Relaxed surfaces of Co2GeO6 (P42/mnm)

Miller indices refer to the conventional cell with roughly a = 4.3 Å, c = 8.6 Å. A slab's termination, or an adsorbate's site, needn't be the most stable one. Unless it was free, the lattice is the bulk crystal's, which may come from another functional.

A (110) slab (12 Co, 6 Ge and 36 O atoms, net moment 19.9 μB), relaxed in RPBE:
54
Lattice="6.2262 0 0 0 8.7424 0 0 0 22.6801" pbc="T T F"
O 0 0 7
O 0 2.835 6.968
O 0 5.907 6.968
O 1.94 1.451 8.004
O 4.286 1.451 8.004
O 1.959 4.371 7.972
O 4.267 4.371 7.972
O 1.94 7.292 8.004
O 4.286 7.292 8.004
Co 0 1.447 8.126
Ge 0 4.371 8.126
Co 0 7.295 8.126
Co 3.113 2.909 8.216
Co 3.113 5.834 8.216
Ge 3.113 0 8.351
O 0 0 9.364
O 0 2.919 9.406
O 0 5.824 9.406
O 3.113 2.911 10.125
O 3.113 5.831 10.125
O 3.113 0 10.156
Ge 0 0 11.34
O 1.219 1.477 11.34
Co 3.113 1.495 11.34
O 5.007 1.477 11.34
Co 0 2.918 11.34
O 1.181 4.371 11.34
Ge 3.113 4.371 11.34
O 5.045 4.371 11.34
Co 0 5.825 11.34
Co 3.113 7.247 11.34
O 1.219 7.266 11.34
O 5.007 7.266 11.34
O 3.113 0 12.525
O 3.113 2.911 12.555
O 3.113 5.831 12.555
O 0 0 13.316
O 0 2.919 13.274
O 0 5.824 13.274
Ge 3.113 0 14.329
Co 3.113 2.909 14.465
Co 3.113 5.834 14.465
Co 0 1.447 14.554
Ge 0 4.371 14.555
Co 0 7.295 14.554
O 1.94 1.451 14.676
O 4.286 1.451 14.676
O 1.959 4.371 14.708
O 4.267 4.371 14.708
O 1.94 7.292 14.676
O 4.286 7.292 14.676
O 0 0 15.681
O 0 2.835 15.712
O 0 5.907 15.712

A (110) slab with O added as an adsorbate (12 Co, 6 Ge and 37 O atoms, net moment 20 μB), relaxed in RPBE with the first 33 atoms held:
55
Lattice="6.2262 0 0 0 8.7424 0 0 0 22.6801" pbc="T T F"
O 0 0 5.75
O 0 2.835 5.718
O 0 5.907 5.718
O 1.959 4.371 6.722
O 4.267 4.371 6.722
O 1.94 1.451 6.754
O 4.286 1.451 6.754
O 1.94 7.292 6.754
O 4.286 7.292 6.754
Co 0 1.447 6.876
Ge 0 4.371 6.876
Co 0 7.295 6.876
Co 3.113 2.909 6.966
Co 3.113 5.834 6.966
Ge 3.113 0 7.101
O 0 0 8.114
O 0 2.919 8.156
O 0 5.824 8.156
O 3.113 0 8.906
O 3.113 2.911 8.875
O 3.113 5.831 8.875
Ge 0 0 10.09
O 1.219 1.477 10.09
Co 3.113 1.495 10.09
O 5.007 1.477 10.09
Co 0 2.918 10.09
O 1.181 4.371 10.09
Ge 3.113 4.371 10.09
O 5.045 4.371 10.09
Co 0 5.825 10.09
Co 3.113 7.247 10.09
O 1.219 7.266 10.09
O 5.007 7.266 10.09
O 3.113 2.921 11.332
O 3.113 5.846 11.286
O 3.113 8.728 11.253
O 0 2.919 12.009
O 0 5.829 12.016
O 0 8.735 12.052
Ge 3.113 0.001 13.052
Co 3.113 5.839 13.177
Co 0 1.447 13.283
Ge 0 4.375 13.292
Co 0 7.296 13.297
O 1.924 1.412 13.354
O 4.302 1.412 13.354
O 1.947 4.423 13.377
O 4.28 4.423 13.377
O 1.939 7.289 13.399
O 4.287 7.289 13.399
Co 3.113 2.904 13.477
O 0 2.842 14.436
O 0 8.737 14.416
O 0 5.912 14.456
O 3.113 2.937 15.118

A (110) slab with O added as an adsorbate (12 Co, 6 Ge and 37 O atoms, net moment 17.7 μB), relaxed in RPBE with the first 33 atoms held:
55
Lattice="6.2262 0 0 0 8.7424 0 0 0 22.6801" pbc="T T F"
O 0 0 5.75
O 0 2.835 5.718
O 0 5.907 5.718
O 1.959 4.371 6.722
O 4.267 4.371 6.722
O 1.94 1.451 6.754
O 4.286 1.451 6.754
O 1.94 7.292 6.754
O 4.286 7.292 6.754
Co 0 1.447 6.876
Ge 0 4.371 6.876
Co 0 7.295 6.876
Co 3.113 2.909 6.966
Co 3.113 5.834 6.966
Ge 3.113 0 7.101
O 0 0 8.114
O 0 2.919 8.156
O 0 5.824 8.156
O 3.113 0 8.906
O 3.113 2.911 8.875
O 3.113 5.831 8.875
Ge 0 0 10.09
O 1.219 1.477 10.09
Co 3.113 1.495 10.09
O 5.007 1.477 10.09
Co 0 2.918 10.09
O 1.181 4.371 10.09
Ge 3.113 4.371 10.09
O 5.045 4.371 10.09
Co 0 5.825 10.09
Co 3.113 7.247 10.09
O 1.219 7.266 10.09
O 5.007 7.266 10.09
O 3.114 0.003 11.291
O 3.113 2.906 11.316
O 3.113 5.822 11.314
O 6.222 5.867 11.969
O 0 8.717 12.074
O 0.001 2.903 12.218
Ge 3.109 8.726 13.099
Co 3.112 2.88 13.227
Ge 6.222 4.49 13.159
Co 3.11 5.813 13.232
Co 6.221 7.283 13.294
Co 6.219 1.343 13.411
O 1.936 7.27 13.436
O 4.283 7.271 13.439
O 1.931 1.418 13.491
O 4.295 1.417 13.489
O 1.935 4.341 13.488
O 4.288 4.338 13.495
O 6.224 5.867 14.443
O 6.224 8.666 14.478
O 0.037 2.651 14.889
O 5.647 2.433 15.97

A (110) slab with Cl added as an adsorbate (1 Cl, 12 Co, 6 Ge and 36 O atoms, net moment 18.9 μB), relaxed in RPBE with the first 33 atoms held:
55
Lattice="6.2262 0 0 0 8.7424 0 0 0 22.6801" pbc="T T F"
O 0 0 5.75
O 0 2.835 5.718
O 0 5.907 5.718
O 1.959 4.371 6.722
O 4.267 4.371 6.722
O 1.94 1.451 6.754
O 4.286 1.451 6.754
O 1.94 7.292 6.754
O 4.286 7.292 6.754
Co 0 1.447 6.876
Ge 0 4.371 6.876
Co 0 7.295 6.876
Co 3.113 2.909 6.966
Co 3.113 5.834 6.966
Ge 3.113 0 7.101
O 0 0 8.114
O 0 2.919 8.156
O 0 5.824 8.156
O 3.113 0 8.906
O 3.113 2.911 8.875
O 3.113 5.831 8.875
Ge 0 0 10.09
O 1.219 1.477 10.09
Co 3.113 1.495 10.09
O 5.007 1.477 10.09
Co 0 2.918 10.09
O 1.181 4.371 10.09
Ge 3.113 4.371 10.09
O 5.045 4.371 10.09
Co 0 5.825 10.09
Co 3.113 7.247 10.09
O 1.219 7.266 10.09
O 5.007 7.266 10.09
O 3.111 0 11.272
O 3.111 2.91 11.304
O 3.111 5.832 11.304
O 0.008 2.922 12.022
O 0.009 5.821 12.022
O 0.005 0 12.111
Ge 3.126 0 13.066
Co 3.117 2.91 13.211
Co 3.117 5.831 13.211
Co 0.02 1.505 13.286
Ge 0.005 4.371 13.329
Co 0.02 7.238 13.285
O 1.934 1.451 13.43
O 4.296 1.459 13.421
O 4.272 4.371 13.441
O 1.934 7.291 13.429
O 4.297 7.283 13.419
O 1.965 4.371 13.457
O 0.006 2.86 14.464
O 0.006 5.882 14.464
O 6.125 0 14.605
Cl 0.865 0 15.988

A (110) slab with Cl added as an adsorbate (1 Cl, 12 Co, 6 Ge and 36 O atoms, net moment 19 μB), relaxed in RPBE with the first 33 atoms held:
55
Lattice="6.2262 0 0 0 8.7424 0 0 0 22.6801" pbc="T T F"
O 0 0 5.75
O 0 2.835 5.718
O 0 5.907 5.718
O 1.959 4.371 6.722
O 4.267 4.371 6.722
O 1.94 1.451 6.754
O 4.286 1.451 6.754
O 1.94 7.292 6.754
O 4.286 7.292 6.754
Co 0 1.447 6.876
Ge 0 4.371 6.876
Co 0 7.295 6.876
Co 3.113 2.909 6.966
Co 3.113 5.834 6.966
Ge 3.113 0 7.101
O 0 0 8.114
O 0 2.919 8.156
O 0 5.824 8.156
O 3.113 0 8.906
O 3.113 2.911 8.875
O 3.113 5.831 8.875
Ge 0 0 10.09
O 1.219 1.477 10.09
Co 3.113 1.495 10.09
O 5.007 1.477 10.09
Co 0 2.918 10.09
O 1.181 4.371 10.09
Ge 3.113 4.371 10.09
O 5.045 4.371 10.09
Co 0 5.825 10.09
Co 3.113 7.247 10.09
O 1.219 7.266 10.09
O 5.007 7.266 10.09
O 3.113 0 11.274
O 3.113 2.911 11.305
O 3.113 5.831 11.305
O 0 2.919 12.037
O 0 5.823 12.037
O 0 0 12.112
Ge 3.113 0 13.067
Co 3.113 2.913 13.21
Co 3.113 5.829 13.21
Co 0 1.518 13.29
Co 0 7.225 13.29
O 1.936 1.462 13.43
O 4.291 1.462 13.43
Ge 0 4.371 13.357
O 1.959 4.371 13.45
O 4.267 4.371 13.45
O 1.936 7.28 13.43
O 4.291 7.28 13.43
O 0 0 14.517
O 0 2.864 14.483
O 0 5.879 14.483
Cl 0 0 16.19
